Relaxed surfaces of NiRe3 (P63/mmc)

Miller indices refer to the conventional cell with roughly a = 5.4 Å, c = 4.3 Å. A slab's termination, or an adsorbate's site, needn't be the most stable one. Unless it was free, the lattice is the bulk crystal's, which may come from another functional.

A (10-10) slab (6 Ni and 18 Re atoms), relaxed in r2SCAN:
24
Lattice="4.3421 0 0 0 5.3722 0 0 0 26.9265" pbc="T T F"
Re 1.086 0 7.368
Ni 1.086 2.686 7.405
Re 3.257 1.324 8.016
Re 3.257 4.049 8.016
Re 1.086 1.324 9.568
Re 1.086 4.049 9.568
Re 3.257 0 10.316
Ni 3.257 2.686 10.375
Ni 1.086 0 11.906
Re 1.086 2.686 11.937
Re 3.257 1.346 12.696
Re 3.257 4.026 12.696
Re 1.086 1.346 14.231
Re 1.086 4.026 14.231
Ni 3.257 0 15.02
Re 3.257 2.686 14.99
Re 1.086 0 16.611
Ni 1.086 2.686 16.552
Re 3.257 1.324 17.358
Re 3.257 4.049 17.358
Re 1.086 1.324 18.91
Re 1.086 4.049 18.91
Ni 3.257 2.686 19.522
Re 3.257 0 19.558

A (0001) slab (6 Ni and 18 Re atoms), relaxed in r2SCAN:
24
Lattice="5.3722 0 0 -2.6861 4.6524 0 0 0 25.3752" pbc="T T F"
Re 1.31 0.756 7.335
Re 4.063 0.756 7.335
Ni 0 3.102 7.299
Re 2.686 3.14 7.335
Re 0 1.541 9.395
Re -1.352 3.882 9.395
Re 1.352 3.882 9.395
Ni 2.686 1.551 9.457
Re 1.343 0.775 11.633
Re 4.029 0.775 11.633
Ni 0 3.102 11.575
Re 2.686 3.101 11.633
Re 0 1.551 13.743
Re -1.343 3.877 13.743
Re 1.343 3.877 13.743
Ni 2.686 1.551 13.8
Ni 0 3.102 15.918
Re 1.334 0.77 15.98
Re 4.038 0.77 15.98
Re 2.686 3.112 15.98
Re 0 1.512 18.04
Re -1.377 3.896 18.04
Re 1.377 3.896 18.04
Ni 2.686 1.551 18.076

A (30-31) slab (14 Ni and 42 Re atoms), relaxed in r2SCAN:
56
Lattice="5.3722 0 0 2.6861 13.8321 0 0 0 24.013" pbc="T T F"
Re 3.996 8.97 7.36
Re 6.749 8.971 7.36
Re 2.686 11.216 7.388
Ni 5.372 11.208 7.438
Re 1.291 6.422 8.036
Re 4.08 6.422 8.036
Re 2.686 4.216 8.068
Ni 5.372 4.163 8.057
Re 5.372 1.521 8.729
Re 4.02 13.082 8.707
Re 6.725 13.082 8.707
Ni 2.686 1.53 8.772
Re 2.686 8.172 9.475
Ni 5.372 8.214 9.525
Re 4.007 10.472 9.463
Re 6.737 10.473 9.463
Re 1.342 3.348 10.12
Re 4.031 3.348 10.121
Ni 2.686 5.641 10.173
Re 5.372 5.657 10.151
Re 1.331 0.763 10.87
Re 4.041 0.763 10.87
Re 2.686 12.331 10.876
Ni 5.372 12.272 10.921
Re 4.024 7.422 11.664
Re 6.72 7.422 11.663
Ni 2.686 9.742 11.68
Re 5.372 9.718 11.706
Ni 2.686 2.525 12.333
Re 5.372 2.549 12.307
Re 1.348 4.845 12.349
Re 4.025 4.845 12.35
Re 4.041 11.504 13.143
Re 6.703 11.504 13.143
Ni 2.686 13.828 13.092
Re 5.372 13.769 13.136
Ni 2.686 6.627 13.84
Re 5.372 6.61 13.862
Re 4.03 8.919 13.892
Re 6.714 8.919 13.892
Re 2.686 4.095 14.538
Ni 5.372 4.054 14.488
Re 1.365 1.795 14.55
Re 4.007 1.795 14.55
Ni 2.686 10.738 15.24
Re 5.372 10.746 15.284
Re 4.038 13.017 15.306
Re 6.706 13.018 15.306
Re 2.687 8.051 15.944
Re 1.292 5.845 15.977
Re 4.081 5.846 15.977
Ni 5.373 8.104 15.956
Re 2.686 1.051 16.625
Ni 5.372 1.059 16.575
Re 1.376 3.297 16.653
Re 3.996 3.297 16.653

A (20-21) slab (10 Ni and 30 Re atoms), relaxed in r2SCAN:
40
Lattice="5.3722 0 0 2.6861 9.8519 0 0 0 23.0681" pbc="T T F"
Re 4.02 9.261 7.34
Re 6.725 9.261 7.34
Re 2.685 4.419 7.368
Ni 5.372 4.372 7.356
Re 5.372 1.643 7.642
Ni 2.686 1.655 7.68
Re 4.077 6.611 7.652
Re 6.667 6.611 7.652
Re 1.34 3.254 9.273
Re 4.032 3.254 9.273
Re 2.686 8.14 9.296
Ni 5.372 8.166 9.36
Re 1.335 0.573 9.63
Re 4.038 0.573 9.63
Re 5.372 5.539 9.636
Ni 2.686 5.527 9.653
Ni 2.686 2.125 11.349
Re 5.372 2.155 11.339
Re 4.022 7.075 11.376
Re 6.722 7.074 11.376
Re 1.35 4.408 11.692
Re 4.023 4.408 11.692
Re 5.372 9.328 11.729
Ni 2.686 9.357 11.719
Re 1.351 1.058 13.439
Re 4.021 1.058 13.439
Re 5.372 5.943 13.432
Ni 2.686 5.956 13.415
Ni 5.372 3.316 13.708
Re 2.687 3.343 13.772
Re 4.032 8.228 13.795
Re 6.713 8.228 13.795
Re 4.077 4.871 15.416
Re 6.668 4.871 15.416
Ni 2.686 9.828 15.388
Re 5.372 9.839 15.426
Re 1.352 2.222 15.728
Re 4.02 2.221 15.728
Re 2.687 7.064 15.7
Ni 5.373 7.11 15.712
